Relaxed point defects in NbKO2 (P-6m2)

Each is one defect in a periodic cell, named by the atoms that it adds and removes. Nearby atoms may have rearranged, and its site needn't be the most stable one. Unless it was free, the lattice is the bulk crystal's, which may come from another functional.

One interstitial Nb atom (K16Nb17O32, charge -4, atomic moments summing to 1 μB), loosely relaxed in r2SCAN:
65
Lattice="1.5043 7.8165 -6.4363 1.5043 7.8165 6.4363 7.5214 -2.6055 -6.4363" pbc="T T T"
K 7.565 5.994 -9.778
O 6.244 6.808 -7.932
O 7.492 4.347 -7.714
O 9.003 6.947 -7.716
O 7.501 9.544 -7.729
Nb 4.454 7.875 -7.502
Nb 5.985 0.044 -6.427
Nb 4.496 2.644 -6.427
Nb 7.522 2.611 -6.428
Nb 6.006 5.234 -6.428
Nb 8.997 5.212 -6.429
Nb 7.489 7.802 -6.43
Nb 8.979 10.429 -6.429
Nb 4.453 7.874 -5.354
O 7.4 -0.736 -5.066
O 6.01 1.803 -5.139
O 7.493 4.347 -5.144
O 4.518 4.354 -5.134
O 9.003 6.948 -5.142
O 7.499 9.543 -5.132
O 8.926 12.098 -5.129
O 2.797 6.679 -4.883
O 6.245 6.81 -4.925
O 4.64 9.884 -4.872
K 4.587 0.899 -3.345
K 2.951 3.645 -3.316
K 7.489 0.891 -3.203
K 5.939 3.476 -3.187
K 8.993 8.708 -3.218
K 7.442 11.29 -3.232
K 1.344 6.048 -3.134
K 4.518 6.027 -3.085
K 7.564 5.995 -3.081
K 6.092 8.717 -3.076
K 2.915 8.763 -3.138
K 4.456 11.462 -3.105
O 3.135 2.068 -1.548
O 4.304 14.494 -1.542
O 8.905 7.079 -1.355
O 7.428 4.287 -1.288
O 1.483 4.389 -1.283
O 4.5 4.387 -1.27
O 2.977 6.975 -1.301
O 5.984 6.967 -1.279
O 4.487 9.583 -1.294
O 7.514 9.618 -1.28
O 2.915 12.129 -1.275
O 6.023 12.169 -1.286
Nb 0.282 0.167 0.005
Nb 1.491 2.422 0.008
Nb 4.493 2.643 0.007
Nb 2.976 5.222 0.008
Nb 6.027 5.217 0.009
Nb 4.479 7.834 0.008
Nb 2.963 10.427 0.007
Nb 4.455 13.011 0.008
O 1.484 4.388 1.298
O 4.5 4.385 1.284
O 2.977 6.974 1.316
O 5.983 6.967 1.296
O 4.487 9.583 1.31
O 2.914 12.129 1.291
K 1.343 6.047 3.149
K 4.518 6.024 3.101
K 2.913 8.762 3.153
